Relaxed surfaces of TiP2O7 (Pa-3)

Miller indices refer to the conventional cell with roughly a = 8.0 Å. A slab's termination, or an adsorbate's site, needn't be the most stable one. Unless it was free, the lattice is the bulk crystal's, which may come from another functional.

A (100) slab (56 O, 16 P and 8 Ti atoms), relaxed in r2SCAN with the first 40 atoms held:
80
Lattice="8.1421 0 0 0 8.1421 0 0 0 31.588" pbc="T T F"
O 7.447 3.596 12.025
O 4.766 7.667 12.025
P 3.162 3.162 12.849
P 0.909 7.233 12.849
O 3.596 1.734 13.064
O 0.475 5.805 13.064
O 1.734 3.376 13.284
O 2.337 7.447 13.284
O 0 0 13.758
Ti 4.071 0 13.758
Ti 0 4.071 13.758
O 4.071 4.071 13.758
O 5.805 0.695 14.233
O 6.408 4.766 14.233
O 7.667 2.337 14.453
O 4.546 6.408 14.453
P 7.233 0.909 14.668
P 4.98 4.98 14.668
O 3.376 0.475 15.492
O 0.695 4.546 15.492
O 7.447 0.475 16.096
O 4.766 4.546 16.096
P 3.162 0.909 16.92
P 0.909 4.98 16.92
O 3.596 2.337 17.135
O 0.475 6.408 17.135
O 1.734 0.695 17.355
O 2.337 4.766 17.355
Ti 0 0 17.83
O 4.071 0 17.83
O 0 4.071 17.83
Ti 4.071 4.071 17.83
O 5.805 3.376 18.304
O 6.408 7.447 18.304
O 7.667 1.734 18.524
O 4.546 5.805 18.524
P 7.233 3.162 18.739
P 4.98 7.233 18.739
O 3.376 3.596 19.563
O 0.695 7.667 19.563
O 3.551 0.577 7.439
O 0.52 4.648 7.439
P 3.213 1.162 8.723
P 0.858 5.233 8.723
O 3.565 2.68 8.916
O 0.506 6.751 8.916
O 1.742 0.99 9.222
O 2.329 5.061 9.222
Ti 0.142 0.203 9.78
Ti 3.929 4.274 9.78
O 4.028 0.51 9.964
O 0.043 4.581 9.964
O 7.663 2.07 10.057
O 5.81 3.768 10.089
O 4.55 6.141 10.057
O 6.403 7.839 10.089
P 7.24 3.456 10.516
P 4.973 7.527 10.516
O 3.372 3.688 11.44
O 0.699 7.759 11.44
O 7.443 3.688 20.148
O 4.77 7.759 20.148
P 3.169 3.456 21.072
P 0.902 7.527 21.072
O 3.592 2.07 21.531
O 1.739 3.768 21.499
O 0.479 6.141 21.531
O 2.332 7.839 21.499
O 8.099 0.51 21.624
O 4.114 4.581 21.624
Ti 4.213 0.203 21.808
Ti 8 4.274 21.808
O 5.813 0.99 22.366
O 6.4 5.061 22.366
O 7.636 2.68 22.672
O 4.577 6.751 22.672
P 7.285 1.162 22.865
P 4.929 5.233 22.865
O 7.622 0.577 24.149
O 4.591 4.648 24.149
